Relaxed surfaces of CsBi3Hf11 (C2/m)

Miller indices refer to the conventional cell with roughly a = 10.9 Å, b = 6.3 Å, c = 22.8 Å, beta = 94.6°. A slab's termination, or an adsorbate's site, needn't be the most stable one. Unless it was free, the lattice is the bulk crystal's, which may come from another functional.

A (001) slab (6 Bi, 2 Cs and 22 Hf atoms), relaxed in r2SCAN+rVV10:
30
Lattice="6.3241 0 0 3.1517 5.4828 0 0 0 36.6221" pbc="T T F"
Cs 1.549 0.896 8.166
Bi 4.71 2.725 9.533
Bi 7.862 4.549 9.543
Bi 1.55 0.897 11.916
Hf 4.712 0.935 12.012
Hf 3.159 3.619 12.012
Hf 6.255 3.619 12.015
Hf 4.706 2.723 14.546
Hf 7.865 2.727 14.54
Hf 6.284 5.46 14.54
Hf 9.437 5.46 14.539
Hf 1.548 0.896 17.011
Hf 4.71 0.889 17.039
Hf 3.118 3.641 17.039
Hf 6.293 3.641 17.04
Hf 4.706 2.723 19.611
Hf 7.868 2.729 19.583
Hf 6.287 5.461 19.583
Hf 9.436 5.46 19.582
Hf 1.548 0.896 22.076
Hf 4.713 0.892 22.082
Hf 3.122 3.641 22.082
Hf 6.293 3.641 22.083
Hf 3.095 0 24.61
Hf 1.542 2.683 24.61
Hf 9.475 5.482 24.608
Bi 4.704 2.722 24.706
Bi 1.544 0.893 27.089
Bi 7.867 4.552 27.079
Cs 4.705 2.722 28.456

A (110) slab (12 Bi, 4 Cs and 44 Hf atoms), relaxed in r2SCAN+rVV10 with the first 28 atoms held:
60
Lattice="6.3241 0 0 -1.611 22.6388 0 0 0 26.2345" pbc="T T F"
Hf -0.039 18.613 11.131
Hf 3.111 18.61 11.131
Hf 1.574 1.007 11.34
Hf 4.724 1.005 11.34
Hf 1.535 6.029 11.571
Hf 4.764 6.022 11.569
Cs 4.698 12.225 11.787
Bi 4.699 15.955 11.941
Hf 1.536 16.043 11.985
Hf 1.538 21.068 12.146
Hf 4.699 21.043 12.151
Hf -0.013 3.463 12.36
Hf 3.151 3.462 12.354
Bi -0.012 8.468 12.566
Bi 1.532 13.494 13.668
Hf 1.533 18.499 13.875
Hf 4.693 18.499 13.88
Hf -0.018 0.894 14.089
Hf 3.145 0.918 14.084
Hf -0.016 5.918 14.25
Bi 3.145 6.007 14.293
Cs 3.146 9.736 14.448
Hf -0.015 15.933 14.663
Hf 3.08 15.939 14.665
Hf -0.054 20.954 14.895
Hf 3.12 20.957 14.895
Hf 1.559 3.349 15.103
Hf 4.733 3.352 15.104
Bi 4.714 13.887 8.284
Hf 1.539 18.776 8.44
Hf 4.7 18.865 8.399
Bi -0.004 6.055 8.636
Hf -0.011 1.15 8.727
Hf 3.152 1.154 8.695
Cs 0.114 9.972 8.733
Hf 3.152 6.173 8.999
Hf -0.088 16.314 9.184
Hf 3.167 16.305 9.189
Bi 1.542 13.753 9.482
Hf -0.04 21.241 9.462
Hf 3.119 21.24 9.462
Hf 1.559 3.609 9.671
Hf 4.75 3.608 9.666
Bi 3.178 8.531 10.682
Bi 4.666 13.431 15.552
Hf -0.039 18.353 16.563
Hf 3.094 18.353 16.569
Hf 1.56 0.72 16.773
Hf 4.725 0.722 16.773
Bi -0.022 8.209 16.752
Hf 4.677 5.656 17.046
Hf 1.608 5.648 17.05
Hf 4.692 15.789 17.236
Cs 1.406 11.99 17.502
Hf 1.53 20.812 17.508
Hf 4.692 20.808 17.54
Bi 1.524 15.906 17.599
Hf 3.144 3.097 17.836
Hf -0.019 3.185 17.794
Bi 3.13 8.074 17.951

A (310) slab (24 Bi, 8 Cs and 88 Hf atoms), relaxed in r2SCAN+rVV10 with the first 45 atoms held:
120
Lattice="10.9656 0 0 -0.9291 22.677 0 0 0 28.6208" pbc="T T F"
Hf 0 19.705 12.101
Hf 5.484 19.707 12.089
Hf 9.123 17.179 12.239
Hf 3.642 17.191 12.305
Cs 3.68 10.995 12.68
Bi 0.023 9.642 12.78
Bi 7.335 9.654 12.776
Bi 3.679 7.272 12.947
Hf 9.122 7.182 12.952
Hf 1.847 4.656 13.131
Hf 7.335 4.657 13.133
Hf 3.679 2.192 13.309
Hf 9.168 2.168 13.312
Hf 0.916 22.308 13.491
Hf 6.405 22.284 13.494
Hf 2.749 19.819 13.67
Hf 8.238 19.82 13.672
Bi 6.405 17.204 13.856
Hf 0.962 17.294 13.85
Bi 2.749 14.823 14.027
Bi 10.062 14.834 14.023
Cs 6.404 13.481 14.123
Hf 6.442 7.285 14.498
Hf 0.962 7.297 14.564
Hf 4.601 4.769 14.713
Hf 10.084 4.771 14.701
Hf 0.937 2.28 14.883
Hf 6.42 2.278 14.895
Hf 3.671 22.421 15.074
Hf 9.153 22.423 15.062
Hf 0.007 19.932 15.243
Hf 5.489 19.93 15.255
Hf 3.646 17.404 15.393
Hf 9.131 17.415 15.459
Cs 9.169 11.22 15.834
Bi 1.858 9.878 15.93
Bi 5.511 9.867 15.934
Hf 3.645 7.407 16.106
Bi 9.168 7.497 16.101
Hf 1.858 4.882 16.287
Hf 7.335 4.881 16.285
Hf 3.691 2.393 16.466
Hf 9.168 2.417 16.463
Hf 0.928 22.509 16.648
Hf 6.405 22.533 16.645
Hf 0.986 6.45 8.363
Hf 4.213 4.192 8.459
Hf 9.954 4.245 8.529
Hf 6.146 6.443 8.506
Hf 1.093 1.723 8.695
Hf 6.548 1.897 8.709
Hf 3.503 21.968 8.883
Hf 8.976 22.095 8.856
Hf 5.776 19.603 9.021
Hf 0.118 19.604 9.05
Bi 5.295 9.14 9.176
Hf 9.067 17.389 9.176
Bi 1.759 9.192 9.3
Hf 3.846 17.295 9.33
Cs 8.724 10.829 9.434
Bi 9.126 7.019 9.643
Hf 3.501 6.781 9.822
Hf 1.817 4.28 10.085
Hf 3.647 1.863 10.205
Hf 9.135 1.986 10.214
Hf 7.405 4.439 10.153
Bi 8.27 14.808 10.431
Hf 0.944 22.061 10.4
Hf 6.411 22.175 10.362
Bi 4.65 14.765 10.492
Bi 0.926 17.034 10.568
Hf 8.232 19.758 10.588
Hf 6.528 17.228 10.671
Hf 2.717 19.622 10.669
Cs 0.938 13.302 10.893
Hf 0.913 7.055 11.371
Hf 6.452 7.111 11.397
Hf 4.658 4.541 11.473
Hf 10.076 4.611 11.559
Hf 0.915 2.017 11.772
Hf 6.416 2.033 11.755
Hf 3.668 22.215 11.929
Hf 9.147 22.246 11.935
Hf 8.247 20.088 16.82
Hf 2.774 20.027 16.899
Bi 0.959 17.456 16.999
Hf 6.453 17.544 17.024
Cs 0.907 13.683 17.215
Bi 8.258 15.118 17.207
Bi 4.581 15.112 17.343
Hf 0.984 7.493 17.71
Hf 4.611 4.984 17.819
Hf 10.166 4.95 17.783
Hf 6.49 7.54 17.79
Hf 0.917 2.475 18.008
Hf 6.399 2.504 17.995
Hf 10.119 0.028 18.185
Hf 3.716 22.673 18.179
Hf -0.053 20.218 18.327
Hf 5.522 20.205 18.41
Hf 9.169 17.702 18.605
Hf 3.689 17.707 18.749
Hf 9.215 7.325 19.147
Bi -0.125 9.957 19.077
Cs 3.744 11.307 19.093
Hf 1.801 5.034 19.313
Hf 7.182 5.02 19.332
Bi 3.824 7.492 19.331
Bi 7.813 9.865 19.436
Hf 3.82 2.597 19.468
Hf 9.344 2.647 19.509
Hf 1.699 0.08 19.69
Hf 7.229 0.132 19.652
Hf 2.932 20.406 19.891
Hf 8.331 20.369 19.855
Hf 0.955 18.052 19.99
Bi 6.391 17.903 20.23
Bi 2.492 15.413 20.304
Cs 6.918 13.998 20.544
Bi -0.543 15.557 20.464

A (31-1) slab (24 Bi, 8 Cs and 88 Hf atoms), relaxed in r2SCAN+rVV10 with the first 45 atoms held:
120
Lattice="10.9656 0 0 4.5477 22.6726 0 0 0 28.5752" pbc="T T F"
Hf 6.393 20.732 11.947
Hf 11.87 20.756 11.947
Hf 3.68 0.62 12.122
Hf 9.156 0.645 12.123
Hf 1.846 3.11 12.291
Hf 7.324 3.109 12.289
Hf 3.633 5.635 12.464
Bi 9.156 5.725 12.471
Bi 1.846 8.108 12.633
Bi 5.5 8.096 12.636
Cs 9.157 9.449 12.725
Hf 3.634 15.635 13.148
Hf 9.119 15.637 13.215
Hf 5.477 18.155 13.363
Hf 10.96 18.159 13.352
Hf 14.624 20.647 13.53
Hf 9.141 20.651 13.519
Hf 0.931 0.509 13.705
Hf 6.414 0.513 13.694
Hf 4.595 3.005 13.86
Hf 10.078 3.001 13.872
Hf 11.919 5.523 14.009
Hf 6.438 5.525 14.076
Cs 11.881 11.711 14.499
Bi 4.573 13.064 14.588
Bi 8.226 13.052 14.591
Bi 11.882 15.435 14.753
Hf 6.439 15.525 14.76
Hf 8.226 18.05 14.933
Hf 13.714 18.051 14.935
Hf 6.393 20.54 15.102
Hf 11.882 20.515 15.101
Hf 3.679 0.429 15.277
Hf 9.168 0.404 15.277
Hf 1.847 2.893 15.444
Hf 7.335 2.894 15.446
Hf 9.122 5.419 15.619
Bi 3.679 5.509 15.626
Bi 7.335 7.892 15.788
Bi 10.988 7.88 15.79
Cs 3.68 9.233 15.879
Hf 9.123 15.419 16.303
Hf 3.642 15.421 16.369
Hf 5.484 17.943 16.506
Hf 10.966 17.939 16.518
Bi 7.586 13.879 7.88
Cs 11.123 12.123 8.075
Bi 4.561 13.657 8.357
Bi 11.697 16.101 8.388
Hf 6.281 16.326 8.595
Hf 8.381 18.57 8.707
Hf 13.744 18.589 8.751
Hf 6.23 20.951 8.9
Hf 11.741 20.987 8.95
Hf 3.805 0.804 9.119
Hf 9.32 0.866 9.077
Hf 7.171 3.23 9.245
Bi 3.81 5.711 9.24
Bi 7.811 8.121 9.198
Hf 1.792 3.25 9.263
Hf 9.204 5.55 9.423
Cs 3.726 9.527 9.414
Bi 10.843 8.165 9.456
Hf 9.037 15.822 9.869
Hf 3.561 15.958 10.007
Hf 10.946 18.376 10.231
Hf 5.371 18.446 10.288
Hf 9.168 20.867 10.416
Hf 14.646 20.928 10.4
Hf 0.903 0.695 10.575
Hf 6.381 0.713 10.594
Hf 4.599 3.201 10.752
Hf 10.155 3.175 10.791
Hf 6.479 5.757 10.771
Hf 11.939 5.715 10.866
Cs 6.455 11.925 11.33
Bi 2.752 13.29 11.25
Bi 10.052 13.347 11.467
Bi 6.365 15.669 11.587
Hf 11.908 15.751 11.624
Hf 8.214 18.218 11.691
Hf 13.679 18.32 11.782
Hf 9.151 20.449 16.66
Hf 14.629 20.483 16.657
Hf 0.919 0.263 16.82
Hf 6.421 0.274 16.839
Hf 10.088 2.859 17.014
Hf 4.661 2.773 17.076
Hf 6.477 5.333 17.168
Hf 11.903 5.315 17.228
Cs 6.444 11.544 17.702
Hf 12.007 15.475 17.935
Hf 8.191 17.864 17.926
Bi 6.408 15.27 18.036
Hf 13.72 17.995 18.022
Bi 2.772 13.035 18.145
Bi 10.139 13.022 18.176
Hf 6.429 20.303 18.194
Hf 11.9 20.415 18.231
Hf 3.662 0.106 18.383
Hf 9.142 0.235 18.37
Hf 7.407 2.691 18.435
Hf 1.846 2.527 18.494
Hf 3.559 5.023 18.751
Bi 9.161 5.266 18.933
Cs 9.463 9.06 19.107
Bi 5.435 7.446 19.308
Hf 9.329 15.577 19.284
Bi 1.913 7.397 19.355
Hf 3.579 15.61 19.425
Hf 5.605 17.837 19.55
Hf 11.268 17.856 19.59
Hf 8.992 20.205 19.709
Hf 14.467 20.344 19.735
Hf 6.571 0.138 19.884
Hf 5.658 22.65 19.895
Hf 9.977 2.488 20.042
Hf 4.27 2.448 20.103
Hf 6.212 4.748 20.082
Hf 1.033 4.68 20.225

A (111) slab (12 Bi, 4 Cs and 44 Hf atoms), relaxed in r2SCAN+rVV10 with the first 22 atoms held:
60
Lattice="6.3241 0 0 1.5614 23.5116 0 0 0 29.9619" pbc="T T F"
Cs 3.146 7.244 13.348
Bi 1.532 11.079 13.465
Hf 3.113 21.493 13.565
Hf 6.287 21.495 13.566
Hf 1.538 18.8 13.749
Hf 4.699 18.775 13.748
Bi 6.301 5.44 14.734
Hf 1.533 15.899 14.832
Hf 4.693 15.898 14.837
Hf 1.591 2.807 14.958
Hf 4.687 2.813 14.961
Hf 3.08 13.225 15.004
Hf 6.309 13.219 15.001
Hf 3.139 0.133 15.13
Hf 6.303 0.134 15.125
Bi 4.694 10.592 15.228
Hf 4.695 20.744 16.213
Hf 1.534 20.769 16.214
Hf 6.27 18.049 16.396
Hf 3.12 18.051 16.397
Bi 3.139 4.953 16.497
Cs 1.525 8.788 16.614
Bi 4.654 12.915 8.208
Bi 1.572 12.434 9.311
Hf 1.522 17.517 9.621
Hf 4.72 17.597 9.606
Hf 3.171 14.981 9.75
Hf 6.249 14.946 9.76
Hf 1.541 22.278 11.031
Cs 4.785 10.465 11.143
Hf 4.704 22.265 11.065
Hf 3.121 19.613 11.194
Hf 6.287 19.62 11.185
Bi 3.142 3.539 12.123
Hf 3.093 16.657 12.237
Hf 6.29 16.658 12.229
Hf 1.531 13.919 12.368
Bi 4.694 13.926 12.353
Hf 1.577 0.913 12.548
Hf 6.305 3.573 12.513
Hf 4.711 0.915 12.551
Hf 4.691 12.459 17.449
Hf 3.095 15.119 17.414
Hf 6.284 15.117 17.41
Hf 3.141 2.113 17.594
Bi 6.302 2.106 17.608
Hf 3.14 22.886 17.724
Hf 6.267 22.886 17.733
Bi 1.53 12.493 17.839
Cs 6.211 5.567 18.819
Hf 3.112 19.931 18.767
Hf 6.27 19.924 18.777
Hf 1.529 17.278 18.897
Hf 4.692 17.266 18.931
Hf 1.501 1.051 20.212
Hf 4.747 1.086 20.202
Hf 4.711 22.026 20.341
Hf 1.513 21.947 20.355
Bi 3.1 3.598 20.651
Bi 6.341 3.117 21.754

A (111) slab (18 Bi, 6 Cs and 66 Hf atoms), relaxed in r2SCAN+rVV10 with the first 20 atoms held:
90
Lattice="6.3241 0 0 1.5614 23.5116 0 0 0 35.2366" pbc="T T F"
Hf 4.695 20.744 16.213
Hf 1.534 20.769 16.214
Hf 6.27 18.049 16.396
Hf 3.12 18.051 16.397
Bi 3.139 4.953 16.497
Cs 1.525 8.788 16.614
Hf 3.136 2.081 17.54
Hf 6.263 15.15 17.464
Hf 3.112 15.153 17.465
Bi 6.296 2.157 17.603
Bi 1.527 12.379 17.634
Hf 4.688 12.455 17.696
Hf 3.122 22.898 17.773
Hf 6.272 22.895 17.771
Cs 6.298 5.748 18.622
Bi 4.684 9.583 18.74
Hf 3.115 19.999 18.841
Hf 6.265 19.997 18.84
Hf 1.526 17.279 19.023
Hf 4.69 17.304 19.024
Bi 4.561 12.94 8.2
Bi 1.587 12.451 9.347
Hf 1.457 17.525 9.635
Hf 4.761 17.611 9.598
Hf 6.209 14.965 9.729
Hf 3.141 15.024 9.768
Hf 1.55 22.261 11.007
Cs 4.829 10.465 11.075
Hf 4.701 22.255 11.072
Hf 3.117 19.607 11.215
Hf 6.284 19.64 11.187
Bi 3.149 3.516 12.074
Hf 6.286 16.69 12.227
Bi 4.711 13.929 12.336
Hf 3.099 16.678 12.267
Hf 1.539 13.982 12.354
Hf 1.58 0.898 12.533
Hf 4.713 0.9 12.543
Hf 6.307 3.528 12.475
Cs 3.192 7.16 13.296
Bi 1.582 11.102 13.434
Hf 3.1 21.497 13.571
Hf 6.302 21.503 13.574
Hf 1.534 18.826 13.78
Hf 4.7 18.803 13.774
Bi 6.327 5.427 14.656
Hf 1.53 15.9 14.816
Hf 4.703 15.899 14.843
Hf 1.63 2.798 14.926
Hf 4.655 2.812 14.935
Hf 3.085 13.245 14.986
Hf 6.324 13.224 14.985
Hf 3.142 0.094 15.102
Hf 6.303 0.163 15.129
Bi 4.686 10.609 15.115
Bi 3.137 3.927 20.122
Hf 1.521 14.373 20.107
Hf 4.682 14.442 20.134
Hf 1.499 1.312 20.251
Hf 4.738 1.291 20.251
Hf 3.168 11.724 20.302
Hf 6.193 11.738 20.311
Hf 1.53 22.148 20.421
Hf 4.682 22.149 20.393
Bi 1.497 9.109 20.581
Hf 1.527 19.222 21.457
Hf 4.684 19.245 21.463
Hf 3.083 16.545 21.663
Hf 6.285 16.551 21.666
Bi 6.241 3.434 21.803
Cs 4.631 7.376 21.94
Hf 3.11 13.636 22.694
Hf 6.243 13.638 22.704
Hf 1.517 11.008 22.761
Bi 3.113 0.608 22.9
Hf 6.284 0.554 22.883
Hf 3.098 21.358 23.01
Hf 6.286 21.37 22.97
Bi 4.674 11.02 23.163
Hf 3.101 18.408 24.049
Hf 6.267 18.441 24.022
Cs 2.995 4.071 24.161
Hf 1.511 15.786 24.23
Hf 4.684 15.793 24.165
Hf 6.244 23.024 25.468
Hf 3.176 23.083 25.508
Hf 4.624 20.436 25.639
Hf 1.604 20.523 25.602
Bi 6.236 2.085 25.89
Bi 3.262 1.596 27.037

A (31-1) slab (24 Bi, 8 Cs and 88 Hf atoms), relaxed in r2SCAN+rVV10 with the first 44 atoms held:
120
Lattice="10.9656 0 0 4.5477 22.6726 0 0 0 28.9316" pbc="T T F"
Hf 6.426 5.957 12.206
Cs 11.869 12.143 12.629
Bi 4.561 13.497 12.718
Bi 8.214 13.485 12.721
Bi 11.87 15.867 12.882
Hf 6.427 15.957 12.89
Hf 8.214 18.482 13.063
Hf 13.703 18.483 13.064
Hf 11.87 20.948 13.231
Hf 6.381 20.972 13.231
Hf 9.156 0.836 13.407
Hf 3.668 0.861 13.407
Hf 1.835 3.325 13.574
Hf 7.323 3.326 13.575
Hf 9.11 5.852 13.748
Bi 3.667 5.941 13.756
Bi 7.323 8.324 13.917
Bi 10.976 8.312 13.92
Cs 3.668 9.665 14.009
Hf 9.111 15.851 14.432
Hf 3.63 15.853 14.499
Hf 5.472 18.375 14.636
Hf 10.954 18.371 14.648
Hf 9.136 20.863 14.815
Hf 14.618 20.867 14.803
Hf 0.925 0.729 14.978
Hf 6.408 0.726 14.99
Hf 10.072 3.221 15.145
Hf 4.589 3.217 15.156
Hf 6.431 5.739 15.293
Hf 11.915 5.741 15.36
Cs 6.392 11.927 15.784
Bi 2.737 13.268 15.875
Bi 10.05 13.281 15.873
Bi 6.393 15.651 16.037
Hf 11.916 15.741 16.044
Hf 8.226 18.267 16.219
Hf 13.703 18.266 16.217
Hf 6.393 20.732 16.386
Hf 11.87 20.756 16.386
Hf 3.68 0.62 16.561
Hf 9.156 0.645 16.562
Hf 1.846 3.11 16.73
Hf 7.324 3.109 16.728
Hf 3.532 16.58 8.331
Hf 5.44 18.905 8.483
Hf 11.073 19.018 8.481
Hf 8.977 21.26 8.641
Hf 14.385 21.421 8.605
Hf 1.062 1.023 8.781
Hf 6.543 1.243 8.817
Hf 4.206 3.507 8.883
Hf 9.942 3.553 8.966
Hf 11.957 5.757 9.097
Hf 6.161 5.724 9.24
Bi 13.413 13.899 9.24
Cs 5.947 12.288 9.404
Bi 10.224 13.846 9.508
Bi 6.346 16.151 9.561
Hf 11.876 16.343 9.863
Hf 8.224 18.665 9.935
Hf 13.626 18.827 9.931
Hf 6.414 21.11 10.136
Hf 11.868 21.304 10.141
Hf 3.632 0.945 10.275
Hf 9.128 1.088 10.329
Bi 5.387 8.32 10.306
Bi 1.803 8.342 10.358
Hf 1.814 3.368 10.506
Bi 9.126 6.13 10.456
Hf 7.406 3.521 10.609
Hf 3.513 5.892 10.584
Cs 9.092 9.846 10.805
Hf 9.114 16.04 11.327
Hf 3.621 16.072 11.274
Hf 5.489 18.538 11.487
Hf 10.899 18.636 11.495
Hf 9.102 21.077 11.666
Hf 14.611 21.094 11.656
Hf 0.901 0.885 11.858
Hf 6.394 0.919 11.856
Hf 4.643 3.429 11.909
Hf 10.084 3.495 12.016
Hf 11.882 5.958 12.158
Hf 3.641 5.632 16.891
Bi 9.172 5.699 16.915
Bi 5.501 8.029 17.065
Cs 9.112 9.446 17.151
Bi 1.847 8.086 17.257
Hf 9.082 15.714 17.595
Hf 3.644 15.626 17.655
Hf 5.417 18.194 17.71
Hf 9.199 20.667 17.881
Hf 14.646 20.707 17.897
Hf 10.994 18.067 17.963
Hf 0.897 0.484 18.086
Hf 6.399 0.493 18.094
Hf 10.149 2.945 18.224
Hf 4.604 2.978 18.266
Hf 11.963 5.439 18.506
Hf 6.514 5.511 18.608
Cs 11.937 11.741 18.993
Hf 13.818 18.192 19.245
Bi 12.086 15.482 19.316
Hf 6.463 15.907 19.265
Hf 8.311 18.283 19.33
Bi 4.843 13.441 19.417
Hf 6.156 20.584 19.43
Hf 11.723 20.56 19.417
Hf 3.804 0.343 19.548
Bi 8.065 13.343 19.466
Hf 9.33 0.431 19.611
Hf 1.796 2.806 19.759
Hf 7.17 2.798 19.777
Hf 9.252 5.07 19.924
Bi 3.851 5.249 20.118
Bi 10.947 7.738 20.152
Hf 9.389 15.787 20.379
Cs 4.364 9.214 20.466
Bi 7.921 7.528 20.575

A (010) slab (24 Bi, 8 Cs and 88 Hf atoms), relaxed in r2SCAN+rVV10 with the first 60 atoms held:
120
Lattice="10.9476 0 0 -1.8612 22.6196 0 0 0 27.5002" pbc="T T F"
Hf 1.825 1.296 11.357
Hf 7.291 1.269 11.357
Hf 3.66 3.769 11.357
Hf 9.124 3.767 11.357
Hf 7.336 6.292 11.357
Bi 1.824 6.389 11.357
Bi 5.471 8.764 11.357
Bi 9.125 8.776 11.357
Cs 1.827 10.121 11.357
Cs 7.26 12.499 11.357
Bi -0.038 13.843 11.357
Bi 3.615 13.855 11.357
Bi 7.262 16.231 11.357
Hf 1.75 16.328 11.357
Hf -0.038 18.853 11.357
Hf 5.427 18.85 11.357
Hf 7.261 21.324 11.357
Hf 1.796 21.35 11.357
Hf 4.564 1.272 12.935
Hf 10.038 1.272 12.947
Hf 0.912 3.766 12.946
Hf 6.386 3.766 12.935
Hf 10.016 6.298 12.906
Hf -0.93 16.321 12.906
Hf 2.7 18.853 12.935
Hf 8.174 18.853 12.946
Hf -0.951 21.348 12.947
Hf 4.522 21.348 12.935
Hf 4.543 6.298 12.976
Hf 4.544 16.321 12.976
Hf 1.817 1.269 14.524
Hf 7.299 1.296 14.524
Hf 3.65 3.767 14.524
Hf 9.134 3.769 14.524
Hf 1.863 6.292 14.524
Bi 7.298 6.389 14.524
Bi -0.002 8.764 14.524
Bi 3.651 8.776 14.524
Cs 7.3 10.121 14.524
Cs 1.786 12.499 14.524
Bi 5.436 13.843 14.524
Bi 9.089 13.855 14.524
Bi 1.788 16.231 14.524
Hf 7.224 16.328 14.524
Hf -0.047 18.85 14.524
Hf 5.436 18.853 14.524
Hf 1.787 21.324 14.524
Hf 7.269 21.35 14.524
Hf 4.564 1.272 16.114
Hf 10.038 1.272 16.102
Hf 0.912 3.766 16.102
Hf 6.386 3.766 16.114
Hf 4.543 6.298 16.073
Hf 10.016 6.298 16.143
Hf -0.93 16.321 16.143
Hf 4.544 16.321 16.073
Hf 2.7 18.853 16.114
Hf 8.174 18.853 16.102
Hf -0.951 21.348 16.102
Hf 4.522 21.348 16.114
Bi 3.17 8.533 7.916
Cs 7.223 10.037 7.895
Cs 1.863 12.582 7.895
Bi 5.916 14.086 7.916
Bi 7.166 6.165 8.141
Bi 1.921 16.455 8.141
Bi 0.146 8.632 8.21
Bi 8.941 13.988 8.21
Hf 7.171 1.248 8.347
Hf 1.658 1.292 8.306
Hf 3.806 3.678 8.308
Hf 9.185 3.701 8.327
Hf 1.773 5.998 8.328
Hf 7.314 16.622 8.328
Hf -0.098 18.919 8.327
Hf 5.28 18.941 8.308
Hf 7.428 21.327 8.306
Hf 1.916 21.371 8.347
Hf 4.498 6.302 9.664
Hf 4.589 16.317 9.664
Hf 10.066 1.232 9.812
Hf 4.592 1.26 9.822
Hf 6.379 3.751 9.81
Hf 9.998 6.268 9.757
Hf -0.912 16.351 9.757
Hf 2.707 18.869 9.81
Hf -0.98 21.388 9.812
Hf 4.494 21.36 9.822
Hf 0.836 3.722 9.857
Hf 8.251 18.897 9.857
Hf 3.614 3.762 17.54
Hf 5.472 18.858 17.54
Hf 1.849 1.296 17.639
Hf 9.124 3.627 17.627
Hf -0.037 18.993 17.627
Hf 7.237 21.324 17.639
Hf 7.307 1.192 17.666
Hf 7.415 6.139 17.697
Hf 1.671 16.481 17.697
Hf 1.78 21.428 17.666
Bi 1.826 6.355 17.801
Bi 7.261 16.265 17.801
Cs 1.87 10.192 17.994
Cs 7.216 12.427 17.994
Bi 5.556 8.585 18.076
Bi 9.147 8.561 18.071
Bi 3.531 14.035 18.076
Bi -0.061 14.059 18.071
Hf 4.732 5.98 19.039
Hf 4.355 16.64 19.039
Hf 1.025 3.678 19.149
Hf 8.062 18.942 19.149
Hf 9.867 1.167 19.179
Hf 4.401 1.3 19.163
Hf 6.663 3.662 19.187
Hf 9.954 5.911 19.179
Hf -0.867 16.708 19.179
Hf 2.423 18.958 19.187
Hf 4.686 21.32 19.163
Hf -0.78 21.453 19.179

A (310) slab (24 Bi, 8 Cs and 88 Hf atoms), relaxed in r2SCAN+rVV10 with the first 44 atoms held:
120
Lattice="10.9656 0 0 -0.9291 22.677 0 0 0 28.93" pbc="T T F"
Hf 9.107 16.516 12.239
Cs 9.145 10.32 12.614
Bi 1.834 8.979 12.71
Bi 5.488 8.967 12.714
Hf 3.622 6.507 12.886
Bi 9.144 6.597 12.881
Hf 1.834 3.982 13.066
Hf 7.312 3.981 13.065
Hf 3.668 1.493 13.246
Hf 9.144 1.517 13.243
Hf 0.904 21.609 13.428
Hf 6.381 21.634 13.425
Hf 2.737 19.146 13.606
Hf 8.214 19.145 13.604
Bi 0.905 16.53 13.79
Hf 6.427 16.62 13.784
Bi 8.214 14.148 13.961
Bi 4.561 14.159 13.957
Cs 0.904 12.807 14.057
Hf 0.942 6.611 14.432
Hf 6.426 6.622 14.498
Hf 4.583 4.096 14.635
Hf 10.066 4.094 14.647
Hf 0.919 1.604 14.829
Hf 6.402 1.605 14.817
Hf 3.653 21.748 14.996
Hf 9.136 21.746 15.008
Hf -0.012 19.255 15.189
Hf 5.472 19.258 15.177
Hf 9.111 16.73 15.327
Hf 3.63 16.741 15.393
Cs 3.668 10.545 15.768
Bi 0.011 9.192 15.868
Bi 7.323 9.204 15.864
Hf 9.11 6.732 16.04
Bi 3.667 6.822 16.035
Hf 1.835 4.206 16.219
Hf 7.323 4.207 16.22
Hf 3.668 1.742 16.397
Hf 9.156 1.718 16.4
Hf 6.393 21.834 16.582
Hf 0.904 21.858 16.579
Hf 2.738 19.369 16.758
Hf 8.226 19.37 16.76
Hf 6.459 5.884 8.34
Hf 9.906 3.473 8.494
Hf 4.572 3.56 8.478
Hf 6.604 1.033 8.623
Hf 1.051 1.213 8.659
Hf 8.98 21.231 8.831
Hf 3.497 21.432 8.801
Hf 0.342 18.938 8.927
Bi -0.329 8.319 9.036
Hf 5.592 18.916 8.99
Hf 3.574 16.732 9.112
Bi 7.431 8.592 9.343
Cs 3.07 10.184 9.346
Hf 9.363 16.674 9.275
Bi 3.662 6.32 9.582
Hf 7.346 3.622 9.94
Hf 9.043 6.097 9.887
Hf 1.803 3.807 9.952
Hf 3.622 1.35 10.142
Hf 9.132 1.162 10.151
Bi 2.778 14.14 10.347
Hf 6.407 21.372 10.347
Hf 0.924 21.519 10.29
Bi 10.141 14.116 10.404
Bi 6.408 16.335 10.478
Hf 2.747 19.099 10.541
Hf 1.057 16.567 10.616
Hf 8.147 18.937 10.625
Cs 6.409 12.618 10.83
Hf 6.376 6.367 11.297
Hf 0.91 6.475 11.3
Hf 10.107 3.822 11.502
Hf 4.542 3.913 11.484
Hf 0.943 1.387 11.68
Hf 6.397 1.36 11.676
Hf 9.14 21.547 11.869
Hf 3.665 21.58 11.874
Hf -0.063 19.041 11.961
Hf 5.458 18.968 12.045
Hf 3.659 16.503 12.181
Bi 6.415 16.778 16.929
Hf 0.948 16.856 16.959
Cs 6.38 13 17.123
Bi 2.753 14.43 17.179
Bi 10.042 14.443 17.275
Hf 0.972 6.78 17.593
Hf 4.642 4.277 17.711
Hf 6.414 6.831 17.653
Hf 0.863 1.821 17.89
Hf 6.384 1.769 17.908
Hf 10.036 4.416 17.959
Hf 3.694 21.996 18.097
Hf 9.156 22.006 18.111
Hf 0.004 19.542 18.318
Hf 5.42 19.527 18.258
Hf 3.665 17.02 18.539
Hf 9.124 17.046 18.645
Cs 9.167 10.736 18.974
Hf 7.209 4.287 19.248
Hf 3.601 6.58 19.24
Hf 1.756 4.203 19.33
Bi 8.94 7 19.315
Bi 5.196 9.101 19.279
Hf 3.915 1.895 19.442
Hf 9.306 1.933 19.43
Bi 2.002 9.132 19.501
Hf 6.223 22.065 19.626
Hf 0.793 22.17 19.571
Hf 2.821 19.687 19.787
Hf 8.385 19.721 19.802
Hf 6.406 17.356 19.929
Bi 7.936 14.743 20.248
Bi 0.847 17.27 20.166
Bi 4.899 14.812 20.31
Hf 0.669 6.673 20.381
Cs 1.298 13.447 20.546
